Relaxed structures: P63/mmc MoSe2(0001) on P-3m1 BaMg2As2(0001)

13 cells of MoSe2(0001) on 7 of BaMg2As2(0001), with [2-750] along [5-4-10]; the film is strained by −0.9% and −0.9% in the plane and +0.8% along its normal. The learned potential PET-MAD placed the film on the substrate, for up to three pairs of terminations. DFT then relaxed up to 6 Å on each side of the interface, with the rest of the substrate held and the rest of the film rigid, and the same atoms of each slab alone.

The interface (42 As, 21 Ba, 42 Mg, 52 Mo and 104 Se atoms), relaxed in r2SCAN+rVV10:
261
Lattice="-2.234 11.6083 0 -8.9361 -7.7389 0 0 0 60.48" pbc="T T F"
Mg -8.941 -2.578 6.726
Mg -4.473 -2.578 6.726
Mg -6.707 1.292 6.726
Mg -2.239 1.292 6.726
Mg -8.941 5.161 6.726
Mg -4.473 5.161 6.726
Mg -2.239 9.03 6.726
As -8.939 -5.159 7.303
As -6.705 -1.289 7.303
As -2.237 -1.289 7.303
As -8.939 2.58 7.303
As -4.471 2.58 7.303
As -6.705 6.449 7.303
As -2.237 6.449 7.303
Ba -8.934 -7.734 9.5
Ba -6.7 -3.865 9.5
Ba -8.934 0.005 9.5
Ba -4.466 0.005 9.5
Ba -6.7 3.874 9.5
Ba -2.232 3.874 9.5
Ba -4.466 7.744 9.5
As -8.936 -2.58 11.606
As -4.468 -2.58 11.606
As -6.702 1.29 11.606
As -2.234 1.29 11.606
As -8.936 5.159 11.606
As -4.468 5.159 11.606
As -2.234 9.029 11.606
Mg -8.936 -5.159 12.404
Mg -6.702 -1.29 12.404
Mg -2.234 -1.29 12.404
Mg -8.936 2.58 12.404
Mg -4.468 2.58 12.404
Mg -6.702 6.449 12.404
Mg -2.234 6.449 12.404
Mg -8.936 -2.58 14.302
Mg -4.468 -2.58 14.302
Mg -6.702 1.29 14.302
Mg -2.234 1.29 14.302
Mg -8.936 5.159 14.302
Mg -4.468 5.159 14.302
Mg -2.234 9.029 14.302
As -8.936 -5.159 15.1
As -6.702 -1.29 15.1
As -2.234 -1.29 15.1
As -8.936 2.58 15.1
As -4.468 2.58 15.1
As -6.702 6.449 15.1
As -2.234 6.449 15.1
Ba -6.702 -3.869 17.217
Ba -8.936 0 17.217
Ba -4.468 0 17.217
Ba 0 0 17.217
Ba -6.702 3.869 17.217
Ba -2.234 3.869 17.217
Ba -4.468 7.739 17.217
As -8.936 -2.58 19.335
As -4.468 -2.58 19.335
As -6.702 1.29 19.335
As -2.234 1.29 19.335
As -8.936 5.159 19.335
As -4.468 5.159 19.335
As -2.234 9.029 19.335
Mg -8.936 -5.159 20.133
Mg -6.702 -1.29 20.133
Mg -2.234 -1.29 20.133
Mg -8.936 2.58 20.133
Mg -4.468 2.58 20.133
Mg -6.702 6.449 20.133
Mg -2.234 6.449 20.133
Mg -8.936 -2.58 22.03
Mg -4.468 -2.58 22.03
Mg -6.702 1.29 22.03
Mg -2.234 1.29 22.03
Mg -8.936 5.159 22.03
Mg -4.468 5.159 22.03
Mg -2.234 9.029 22.03
As -8.936 -5.159 22.829
As -6.702 -1.29 22.829
As -2.234 -1.29 22.829
As -8.936 2.58 22.829
As -4.468 2.58 22.829
As -6.702 6.449 22.829
As -2.234 6.449 22.829
Ba -2.233 3.868 24.931
Ba -6.7 -3.877 24.956
Ba -8.939 0.004 24.955
Ba -4.473 0.002 24.951
Ba -11.165 3.867 24.958
Ba -6.706 3.868 24.952
Ba -4.462 7.744 24.952
As -8.945 -2.587 27.07
As -4.465 -2.581 27.12
As -6.704 1.296 27.133
As -2.237 1.297 27.07
As -4.456 5.155 27.055
As -8.937 5.156 27.154
As -2.229 9.028 27.153
Mg -8.968 -5.153 27.779
Mg -6.726 -1.297 27.764
Mg -2.232 -1.264 27.778
Mg -8.93 2.58 27.808
Mg -4.45 2.601 27.768
Mg -6.667 6.43 27.776
Mg -2.232 6.419 27.775
Se -6.472 -5.234 30.62
Se -7.81 -2.276 30.612
Se -2.72 0.047 30.602
Se -5.958 0.357 30.619
Se -9.221 0.685 30.59
Se -0.788 2.769 30.567
Se -4.093 3.051 30.563
Se -7.35 3.373 30.585
Se -10.614 3.662 30.589
Se -2.187 5.769 30.564
Se -5.492 6.083 30.595
Se -3.596 8.73 30.609
Se -4.602 -2.584 30.669
Mo -9.566 -3.071 32.233
Mo -2.526 1.966 32.226
Mo -3.921 4.959 32.219
Mo -8.192 -6.058 32.262
Mo -6.309 -3.374 32.331
Mo -4.422 -0.708 32.324
Mo -7.684 -0.399 32.292
Mo -5.805 2.264 32.254
Mo -9.064 2.574 32.261
Mo -7.182 5.253 32.279
Mo -2.022 7.646 32.253
Mo -5.291 7.936 32.315
Mo -3.39 10.606 32.28
Se -2.686 0.116 33.944
Se -9.248 0.694 33.935
Se -0.821 2.781 33.898
Se -4.069 3.072 33.888
Se -7.343 3.357 33.931
Se -10.602 3.669 33.934
Se -2.198 5.742 33.891
Se -5.443 6.02 33.937
Se -6.492 -5.281 33.963
Se -4.59 -2.586 34.002
Se -7.888 -2.284 33.955
Se -5.975 0.408 33.962
Se -3.549 8.724 33.953
Se -8.207 -6.06 37.186
Se -6.317 -3.381 37.186
Se -9.582 -3.084 37.186
Se -1.161 -1 37.186
Se -4.426 -0.703 37.186
Se -7.691 -0.405 37.186
Se -2.536 1.976 37.186
Se -5.801 2.274 37.186
Se -9.066 2.572 37.186
Se -3.911 4.953 37.186
Se -7.176 5.251 37.186
Se -2.021 7.632 37.186
Se -5.286 7.929 37.186
Mo -6.488 -5.267 38.856
Mo -4.598 -2.588 38.856
Mo -7.863 -2.29 38.856
Mo -2.708 0.091 38.856
Mo -5.973 0.389 38.856
Mo -9.238 0.687 38.856
Mo -0.817 2.77 38.856
Mo -4.082 3.068 38.856
Mo -7.347 3.365 38.856
Mo -10.613 3.663 38.856
Mo -2.192 5.747 38.856
Mo -5.457 6.044 38.856
Mo -3.567 8.723 38.856
Se -8.207 -6.06 40.526
Se -6.316 -3.381 40.526
Se -9.582 -3.084 40.526
Se -1.161 -1 40.526
Se -4.426 -0.702 40.526
Se -7.691 -0.405 40.526
Se -2.536 1.976 40.526
Se -5.801 2.274 40.526
Se -9.066 2.572 40.526
Se -3.911 4.953 40.526
Se -7.176 5.25 40.526
Se -2.02 7.632 40.526
Se -5.285 7.929 40.526
Se -6.492 -5.263 43.803
Se -4.602 -2.585 43.803
Se -7.867 -2.287 43.803
Se -2.712 0.094 43.803
Se -5.977 0.392 43.803
Se -9.242 0.69 43.803
Se -0.821 2.773 43.803
Se -4.086 3.071 43.803
Se -7.351 3.369 43.803
Se -10.616 3.666 43.803
Se -2.196 5.75 43.803
Se -5.461 6.047 43.803
Se -3.571 8.726 43.803
Mo -8.211 -6.057 45.473
Mo -6.321 -3.378 45.473
Mo -9.586 -3.081 45.473
Mo -1.165 -0.997 45.473
Mo -4.431 -0.699 45.473
Mo -7.696 -0.402 45.473
Mo -2.54 1.979 45.473
Mo -5.805 2.277 45.473
Mo -9.07 2.575 45.473
Mo -3.915 4.956 45.473
Mo -7.18 5.253 45.473
Mo -2.025 7.635 45.473
Mo -5.29 7.932 45.473
Se -6.492 -5.263 47.142
Se -4.602 -2.584 47.142
Se -7.867 -2.286 47.142
Se -2.712 0.095 47.142
Se -5.977 0.392 47.142
Se -9.242 0.69 47.142
Se -0.821 2.774 47.142
Se -4.087 3.071 47.142
Se -7.352 3.369 47.142
Se -10.617 3.667 47.142
Se -2.196 5.75 47.142
Se -5.461 6.048 47.142
Se -3.571 8.726 47.142
Se -8.207 -6.058 50.416
Se -6.317 -3.379 50.416
Se -9.582 -3.082 50.416
Se -1.162 -0.998 50.416
Se -4.427 -0.701 50.416
Se -7.692 -0.403 50.416
Se -2.536 1.978 50.416
Se -5.802 2.276 50.416
Se -9.067 2.574 50.416
Se -3.911 4.955 50.416
Se -7.176 5.253 50.416
Se -2.021 7.634 50.416
Se -5.286 7.931 50.416
Mo -6.488 -5.264 52.076
Mo -4.598 -2.585 52.076
Mo -7.863 -2.288 52.076
Mo -2.708 0.093 52.076
Mo -5.973 0.391 52.076
Mo -9.238 0.689 52.076
Mo -0.817 2.772 52.076
Mo -4.082 3.07 52.076
Mo -7.347 3.368 52.076
Mo -10.613 3.665 52.076
Mo -2.192 5.749 52.076
Mo -5.457 6.046 52.076
Mo -3.567 8.725 52.076
Se -8.205 -6.057 53.741
Se -6.315 -3.378 53.741
Se -9.58 -3.081 53.741
Se -1.159 -0.997 53.741
Se -4.424 -0.699 53.741
Se -7.689 -0.402 53.741
Se -2.534 1.979 53.741
Se -5.799 2.277 53.741
Se -9.064 2.575 53.741
Se -3.909 4.956 53.741
Se -7.174 5.253 53.741
Se -2.018 7.635 53.741
Se -5.284 7.932 53.741

The strained slab of P63/mmc MoSe2(0001) alone (52 Mo and 104 Se atoms), relaxed in r2SCAN+rVV10:
156
Lattice="-2.234 11.6083 0 -8.9361 -7.7389 0 0 0 38.4" pbc="T T F"
Se -6.486 -5.263 7.628
Se -4.595 -2.584 7.628
Se -7.861 -2.287 7.628
Se -2.705 0.095 7.628
Se -5.97 0.392 7.628
Se -9.235 0.69 7.628
Se -0.815 2.773 7.628
Se -4.08 3.071 7.628
Se -7.345 3.369 7.628
Se -10.61 3.666 7.628
Se -2.19 5.75 7.628
Se -5.455 6.048 7.628
Se -3.564 8.726 7.628
Mo -8.204 -6.057 9.294
Mo -6.314 -3.378 9.294
Mo -9.579 -3.08 9.294
Mo -1.159 -0.997 9.294
Mo -4.423 -0.699 9.294
Mo -7.689 -0.401 9.294
Mo -2.533 1.98 9.294
Mo -5.798 2.277 9.294
Mo -9.063 2.575 9.294
Mo -3.908 4.956 9.294
Mo -7.173 5.254 9.294
Mo -2.018 7.635 9.294
Mo -5.283 7.933 9.294
Se -6.486 -5.263 10.962
Se -4.596 -2.584 10.962
Se -7.861 -2.287 10.962
Se -2.705 0.094 10.962
Se -5.97 0.392 10.962
Se -9.235 0.69 10.962
Se -0.815 2.773 10.962
Se -4.08 3.071 10.962
Se -7.345 3.369 10.962
Se -10.61 3.666 10.962
Se -2.19 5.75 10.962
Se -5.455 6.048 10.962
Se -3.564 8.726 10.962
Se -8.207 -6.063 14.225
Se -6.316 -3.384 14.225
Se -9.581 -3.087 14.225
Se -1.161 -1.003 14.225
Se -4.426 -0.706 14.225
Se -7.691 -0.408 14.225
Se -2.536 1.973 14.225
Se -5.801 2.271 14.225
Se -9.066 2.569 14.225
Se -3.91 4.95 14.225
Se -7.175 5.248 14.225
Se -2.02 7.629 14.225
Se -5.285 7.926 14.225
Mo -6.488 -5.269 15.895
Mo -4.597 -2.591 15.895
Mo -7.862 -2.293 15.895
Mo -2.707 0.088 15.895
Mo -5.972 0.386 15.895
Mo -9.237 0.683 15.895
Mo -0.817 2.767 15.895
Mo -4.082 3.065 15.895
Mo -7.347 3.362 15.895
Mo -10.612 3.66 15.895
Mo -2.192 5.744 15.895
Mo -5.457 6.041 15.895
Mo -3.566 8.72 15.895
Se -8.206 -6.063 17.565
Se -6.316 -3.384 17.565
Se -9.581 -3.087 17.565
Se -1.161 -1.003 17.565
Se -4.426 -0.705 17.565
Se -7.691 -0.408 17.565
Se -2.535 1.973 17.565
Se -5.801 2.271 17.565
Se -9.066 2.569 17.565
Se -3.91 4.95 17.565
Se -7.175 5.247 17.565
Se -2.02 7.629 17.565
Se -5.285 7.926 17.565
Se -6.492 -5.266 20.842
Se -4.601 -2.587 20.842
Se -7.867 -2.29 20.842
Se -2.711 0.091 20.842
Se -5.976 0.389 20.842
Se -9.241 0.687 20.842
Se -0.821 2.77 20.842
Se -4.086 3.068 20.842
Se -7.351 3.366 20.842
Se -10.616 3.663 20.842
Se -2.195 5.747 20.842
Se -5.461 6.044 20.842
Se -3.57 8.723 20.842
Mo -8.211 -6.06 22.512
Mo -6.32 -3.381 22.512
Mo -9.586 -3.084 22.512
Mo -1.165 -1 22.512
Mo -4.43 -0.703 22.512
Mo -7.695 -0.405 22.512
Mo -2.54 1.976 22.512
Mo -5.805 2.274 22.512
Mo -9.07 2.572 22.512
Mo -3.915 4.953 22.512
Mo -7.18 5.25 22.512
Mo -2.024 7.632 22.512
Mo -5.289 7.929 22.512
Se -6.492 -5.266 24.181
Se -4.602 -2.587 24.181
Se -7.867 -2.29 24.181
Se -2.711 0.092 24.181
Se -5.976 0.389 24.181
Se -9.242 0.687 24.181
Se -0.821 2.771 24.181
Se -4.086 3.068 24.181
Se -7.351 3.366 24.181
Se -10.616 3.663 24.181
Se -2.196 5.747 24.181
Se -5.461 6.045 24.181
Se -3.571 8.723 24.181
Se -8.207 -6.061 27.455
Se -6.317 -3.382 27.455
Se -9.582 -3.085 27.455
Se -1.161 -1.001 27.455
Se -4.426 -0.703 27.455
Se -7.692 -0.406 27.455
Se -2.536 1.975 27.455
Se -5.801 2.273 27.455
Se -9.066 2.571 27.455
Se -3.911 4.952 27.455
Se -7.176 5.25 27.455
Se -2.021 7.631 27.455
Se -5.286 7.928 27.455
Mo -6.488 -5.267 29.115
Mo -4.598 -2.588 29.115
Mo -7.863 -2.291 29.115
Mo -2.707 0.091 29.115
Mo -5.972 0.388 29.115
Mo -9.237 0.686 29.115
Mo -0.817 2.769 29.115
Mo -4.082 3.067 29.115
Mo -7.347 3.365 29.115
Mo -10.612 3.662 29.115
Mo -2.192 5.746 29.115
Mo -5.457 6.043 29.115
Mo -3.566 8.722 29.115
Se -8.205 -6.06 30.78
Se -6.314 -3.381 30.78
Se -9.579 -3.084 30.78
Se -1.159 -1 30.78
Se -4.424 -0.703 30.78
Se -7.689 -0.405 30.78
Se -2.534 1.976 30.78
Se -5.799 2.274 30.78
Se -9.064 2.572 30.78
Se -3.909 4.953 30.78
Se -7.174 5.25 30.78
Se -2.018 7.632 30.78
Se -5.283 7.929 30.78
